Relaxed structures: Fd-3m NdPt2(100) on I-4 ZnGa2Se4(100)

2 cells of NdPt2(100) on 1 of ZnGa2Se4(100), with [011] along [010]; the film is strained by +1.1% and −0.6% in the plane and −0.2% along its normal. The learned potential PET-MAD placed the film on the substrate, for up to three pairs of terminations. DFT then relaxed up to 6 Å on each side of the interface, with the rest of the substrate held and the rest of the film rigid, and the same atoms of each slab alone.

The interface (14 Ga, 12 Nd, 24 Pt, 28 Se and 7 Zn atoms), relaxed in r2SCAN+rVV10:
85
Lattice="5.5327 0 0 0 10.8763 0 0 0 44.8" pbc="T T F"
Se 1.448 1.269 6.681
Se 4.108 4.161 6.783
Ga 2.735 2.649 8.03
Zn 0.331 0.429 8.519
Ga 5.198 5.013 8.61
Se 4.11 6.917 9.549
Se 1.465 9.426 9.595
Se 1.405 3.945 9.74
Se 4.124 1.496 9.751
Ga 2.786 10.86 11.046
Zn 2.758 5.484 11.062
Ga 0.014 8.172 11.063
Se 1.337 1.426 12.361
Se 4.229 4.01 12.389
Se 1.437 6.887 12.534
Se 4.061 9.427 12.5
Zn 0 0 13.829
Ga 2.766 2.719 13.829
Ga 0 5.438 13.829
Se 4.096 6.887 15.124
Se 1.472 9.427 15.158
Se 4.204 1.449 15.3
Se 1.295 3.989 15.266
Ga 2.766 0 16.595
Zn 2.766 5.438 16.595
Ga 0 8.157 16.595
Se 1.329 1.449 17.89
Se 4.238 3.989 17.924
Se 4.061 9.427 18.032
Se 1.437 6.887 18.067
Zn 0 0 19.361
Ga 2.766 2.719 19.361
Ga 0 5.438 19.361
Se 1.508 9.397 20.619
Se 4.127 6.865 20.728
Se 4.188 1.435 20.829
Se 1.317 4.004 20.804
Ga 2.691 0 22.077
Ga 0.116 8.118 22.107
Zn 2.8 5.375 22.239
Se 4.408 3.944 23.338
Se 4.262 9.611 23.426
Se 1.433 1.392 23.56
Se 1.442 6.907 23.717
Ga 3.174 2.515 24.894
Ga 5.25 5.549 25.02
Zn 5.362 0.43 25.149
Se 1.681 4.18 26.033
Nd 3.155 8.645 26.009
Se 0.412 9.249 26.735
Pt 3.605 1.03 26.771
Pt 3.663 5.922 26.794
Nd 4.997 3.435 27.818
Pt 2.692 10.251 28.693
Pt 2.246 2.039 28.81
Pt 2.262 4.821 28.78
Nd 5.484 6.983 28.771
Pt 2.696 7.535 28.777
Nd 5.426 0.163 29.073
Pt 0.933 3.454 30.63
Pt 3.742 3.452 30.724
Pt 1.253 8.924 30.735
Pt 3.956 8.91 30.693
Nd 2.532 6.125 31.419
Nd 2.548 0.776 31.464
Pt 5.27 2.092 32.537
Pt 5.268 4.812 32.547
Pt 5.27 7.53 32.537
Pt 5.268 10.25 32.547
Nd 2.543 3.453 33.559
Nd 2.543 8.891 33.559
Pt 1.099 0.735 34.505
Pt 3.882 0.742 34.541
Pt 1.099 6.173 34.505
Pt 3.882 6.181 34.541
Nd 5.346 3.46 35.477
Nd 5.346 8.898 35.477
Pt 2.43 4.791 36.441
Pt 2.43 10.229 36.441
Pt 2.412 2.113 36.453
Pt 2.412 7.551 36.453
Nd 5.483 0.743 37.694
Nd 5.483 6.181 37.694
Pt 4.224 3.443 37.978
Pt 4.224 8.882 37.978

The strained slab of Fd-3m NdPt2(100) alone (12 Nd and 24 Pt atoms), relaxed in r2SCAN+rVV10:
36
Lattice="5.5327 0 0 0 10.8763 0 0 0 24" pbc="T T F"
Pt 4.27 0.763 6.698
Pt 4.27 6.2 6.698
Nd 5.405 3.482 7.115
Nd 5.402 8.92 7.117
Pt 2.465 2.086 8.188
Pt 2.465 4.878 8.187
Pt 2.465 7.524 8.189
Pt 2.465 10.317 8.187
Nd 5.413 0.762 9.194
Nd 5.413 6.2 9.194
Pt 3.945 3.484 10.017
Pt 3.945 8.922 10.017
Pt 1.184 3.484 10.106
Pt 1.184 8.922 10.106
Nd 2.582 0.763 11.077
Nd 2.581 6.201 11.077
Pt 5.297 2.12 11.984
Pt 5.295 4.839 11.994
Pt 5.297 7.558 11.984
Pt 5.295 10.277 11.994
Nd 2.57 3.48 13.006
Nd 2.57 8.918 13.006
Pt 1.125 0.763 13.953
Pt 3.909 0.77 13.988
Pt 1.125 6.201 13.953
Pt 3.909 6.208 13.988
Nd 5.373 3.488 14.924
Nd 5.373 8.926 14.924
Pt 2.439 2.14 15.9
Pt 2.457 4.819 15.889
Pt 2.439 7.578 15.9
Pt 2.457 10.257 15.889
Nd 5.51 0.77 17.142
Nd 5.51 6.208 17.142
Pt 4.25 3.471 17.425
Pt 4.25 8.909 17.425

The interface (14 Ga, 12 Nd, 24 Pt, 28 Se and 7 Zn atoms), relaxed in r2SCAN+rVV10:
85
Lattice="5.5327 0 0 0 10.8763 0 0 0 44.8" pbc="T T F"
Se 1.448 1.269 6.882
Se 4.108 4.161 6.984
Ga 2.735 2.649 8.23
Zn 0.331 0.429 8.719
Ga 5.198 5.013 8.81
Se 4.11 6.917 9.749
Se 1.465 9.426 9.795
Se 1.405 3.945 9.94
Se 4.124 1.496 9.951
Ga 2.786 10.86 11.246
Zn 2.758 5.484 11.262
Ga 0.014 8.172 11.264
Se 1.337 1.426 12.561
Se 4.229 4.01 12.589
Se 1.437 6.887 12.734
Se 4.061 9.427 12.7
Zn 0 0 14.029
Ga 2.766 2.719 14.029
Ga 0 5.438 14.029
Se 4.096 6.887 15.324
Se 1.472 9.427 15.358
Se 4.204 1.449 15.501
Se 1.295 3.989 15.466
Ga 2.766 0 16.795
Zn 2.766 5.438 16.795
Ga 0 8.157 16.795
Se 1.329 1.449 18.09
Se 4.238 3.989 18.125
Se 4.061 9.427 18.233
Se 1.437 6.887 18.267
Zn 0 0 19.562
Ga 2.766 2.719 19.562
Ga 0 5.438 19.562
Se 1.459 9.324 20.807
Se 4.087 6.886 20.862
Se 4.2 1.45 21.033
Se 1.317 4.032 21.031
Ga 2.796 10.754 22.195
Ga 0.015 8.082 22.335
Zn 2.774 5.508 22.441
Se 1.183 1.064 23.566
Se 4.275 9.555 23.725
Se 4.287 4.267 23.799
Se 1.367 7.022 23.997
Ga 2.699 2.698 24.357
Nd 1.943 9.602 25.614
Se 1.317 4.018 25.914
Se 3.853 1.217 25.993
Zn 0.679 1.579 26.34
Ga 0.119 6.881 26.405
Nd 4.04 4.16 27.115
Pt 1.236 8.314 28.134
Pt 1.23 0.064 28.231
Pt 1.3 5.606 28.286
Pt 1.258 2.759 28.48
Nd 3.975 1.07 28.942
Nd 3.966 7.218 28.937
Pt 2.736 4.24 30.142
Pt 5.427 4.269 30.212
Pt 2.608 9.576 30.184
Pt 5.428 9.597 30.199
Nd 1.229 6.876 31.038
Nd 1.247 1.505 31.072
Pt 4.003 0.149 32.053
Pt 4.036 2.863 32.065
Pt 4.003 5.586 32.076
Pt 4.014 8.284 32.091
Nd 1.253 4.208 33.037
Nd 1.253 9.646 33.037
Pt 2.65 1.494 33.972
Pt 5.397 1.49 33.968
Pt 2.65 6.932 33.972
Pt 5.397 6.929 33.968
Nd 4.019 4.212 35.052
Nd 4.019 9.65 35.052
Pt 1.255 0.139 35.871
Pt 1.254 2.839 35.879
Pt 1.255 5.577 35.871
Pt 1.254 8.277 35.879
Nd 4.026 1.497 37.46
Nd 4.026 6.935 37.46
Pt 2.705 4.212 37.712
Pt 5.337 4.21 37.715
Pt 5.337 9.648 37.715
Pt 2.705 9.65 37.712

The strained slab of Fd-3m NdPt2(100) alone (12 Nd and 24 Pt atoms), relaxed in r2SCAN+rVV10:
36
Lattice="5.5327 0 0 0 10.8763 0 0 0 25.6" pbc="T T F"
Nd 1.192 9.649 7.022
Nd 4.218 4.203 8.549
Pt 1.19 0.15 9.281
Pt 1.234 2.77 9.265
Pt 1.229 5.637 9.268
Pt 1.19 8.258 9.275
Nd 3.956 1.018 9.879
Nd 3.956 7.396 9.867
Pt 2.696 4.201 11.082
Pt 5.414 4.199 11.192
Pt 2.568 9.64 11.231
Pt 5.38 9.64 11.235
Nd 1.214 1.563 12.072
Nd 1.215 6.837 12.068
Pt 3.982 0.135 13.087
Pt 3.979 2.835 13.057
Pt 3.978 5.559 13.063
Pt 3.984 8.258 13.08
Nd 1.223 4.199 14.041
Nd 1.223 9.637 14.041
Pt 2.62 1.484 14.976
Pt 5.367 1.481 14.972
Pt 2.62 6.922 14.976
Pt 5.367 6.919 14.972
Nd 3.99 4.202 16.056
Nd 3.99 9.641 16.056
Pt 1.225 0.129 16.875
Pt 1.224 2.83 16.882
Pt 1.225 5.567 16.875
Pt 1.224 8.268 16.882
Nd 3.996 1.488 18.464
Nd 3.996 6.926 18.464
Pt 2.675 4.202 18.716
Pt 5.308 4.2 18.718
Pt 2.675 9.64 18.716
Pt 5.308 9.639 18.718

The interface (14 Ga, 12 Nd, 24 Pt, 28 Se and 7 Zn atoms), relaxed in r2SCAN+rVV10:
85
Lattice="5.5327 0 0 0 10.8763 0 0 0 44.8" pbc="T T F"
Se 1.448 1.269 6.747
Se 4.108 4.161 6.849
Ga 2.735 2.649 8.095
Zn 0.331 0.429 8.584
Ga 5.198 5.013 8.675
Se 4.11 6.917 9.614
Se 1.465 9.426 9.66
Se 4.124 1.496 9.816
Se 1.405 3.945 9.805
Zn 2.758 5.484 11.127
Ga 0.014 8.172 11.129
Ga 2.786 10.86 11.111
Se 1.337 1.426 12.426
Se 4.229 4.01 12.454
Se 1.437 6.887 12.599
Se 4.061 9.427 12.565
Zn 0 0 13.894
Ga 2.766 2.719 13.894
Ga 0 5.438 13.894
Se 4.096 6.887 15.189
Se 1.472 9.427 15.223
Se 1.295 3.989 15.331
Se 4.204 1.449 15.366
Ga 2.766 0 16.66
Zn 2.766 5.438 16.66
Ga 0 8.157 16.66
Se 1.329 1.449 17.955
Se 4.238 3.989 17.99
Se 1.437 6.887 18.132
Se 4.061 9.427 18.098
Zn 0 0 19.427
Ga 2.766 2.719 19.427
Ga 0 5.438 19.427
Se 4.073 6.912 20.683
Se 1.461 9.379 20.704
Se 4.186 1.415 20.917
Se 1.292 3.981 20.863
Zn 2.714 5.493 22.182
Ga 5.517 8.149 22.165
Ga 2.777 10.768 22.166
Se 4.361 4.09 23.331
Se 1.277 1.133 23.555
Se 1.363 6.953 23.668
Se 4.121 9.407 23.717
Ga 2.972 2.522 24.519
Ga 5.133 5.761 25.054
Zn 0.556 10.191 25.197
Se 1.759 4.302 25.708
Se 4.104 1.552 26.373
Pt 0.677 8.509 27.221
Pt 0.503 5.867 27.366
Pt 0.802 0.303 27.511
Nd 3.45 9.683 27.507
Pt 0.711 3.059 27.562
Nd 3.508 4.346 27.965
Pt 2.038 7.084 29.265
Pt 4.819 7.219 29.257
Pt 2.107 1.703 29.42
Pt 4.925 1.71 29.434
Nd 0.722 9.809 30.017
Nd 0.739 4.448 30.177
Pt 3.426 8.534 31.146
Pt 3.487 0.352 31.232
Pt 3.487 3.102 31.203
Pt 3.487 5.819 31.176
Nd 0.718 1.667 32.117
Nd 0.686 7.194 32.124
Pt 2.09 4.431 33.092
Pt 4.856 4.426 33.084
Pt 2.09 9.869 33.092
Pt 4.856 9.864 33.084
Nd 3.47 1.711 34.041
Nd 3.47 7.149 34.041
Pt 0.691 0.326 35.085
Pt 0.704 3.069 35.065
Pt 0.691 5.764 35.085
Pt 0.704 8.507 35.065
Nd 3.462 4.428 36.018
Nd 3.462 9.866 36.018
Pt 2.14 1.702 36.962
Pt 4.797 1.721 36.968
Pt 2.14 7.14 36.962
Pt 4.797 7.159 36.968
Nd 0.695 4.429 37.922
Nd 0.695 9.867 37.922

The strained slab of Fd-3m NdPt2(100) alone (12 Nd and 24 Pt atoms), relaxed in r2SCAN+rVV10:
36
Lattice="5.5327 0 0 0 10.8763 0 0 0 24" pbc="T T F"
Pt 0.689 0.274 6.868
Pt 0.692 3.096 6.871
Pt 0.689 5.712 6.867
Pt 0.692 8.535 6.87
Nd 3.457 4.407 7.412
Nd 3.457 9.842 7.412
Pt 2.067 1.681 8.665
Pt 4.849 1.685 8.667
Pt 2.067 7.119 8.663
Pt 4.848 7.123 8.665
Nd 0.691 4.403 9.54
Nd 0.691 9.84 9.54
Pt 3.458 0.334 10.534
Pt 3.454 3.036 10.53
Pt 3.458 5.772 10.533
Pt 3.454 8.474 10.53
Nd 0.692 1.681 11.524
Nd 0.692 7.119 11.524
Pt 2.079 4.406 12.443
Pt 4.844 4.4 12.434
Pt 2.079 9.844 12.443
Pt 4.844 9.838 12.434
Nd 3.458 1.686 13.392
Nd 3.458 7.124 13.392
Pt 0.679 0.301 14.436
Pt 0.693 3.043 14.416
Pt 0.679 5.739 14.436
Pt 0.693 8.482 14.416
Nd 3.45 4.402 15.368
Nd 3.45 9.84 15.368
Pt 2.128 1.676 16.313
Pt 4.785 1.695 16.318
Pt 2.128 7.114 16.313
Pt 4.785 7.133 16.318
Nd 0.683 4.404 17.272
Nd 0.683 9.842 17.272
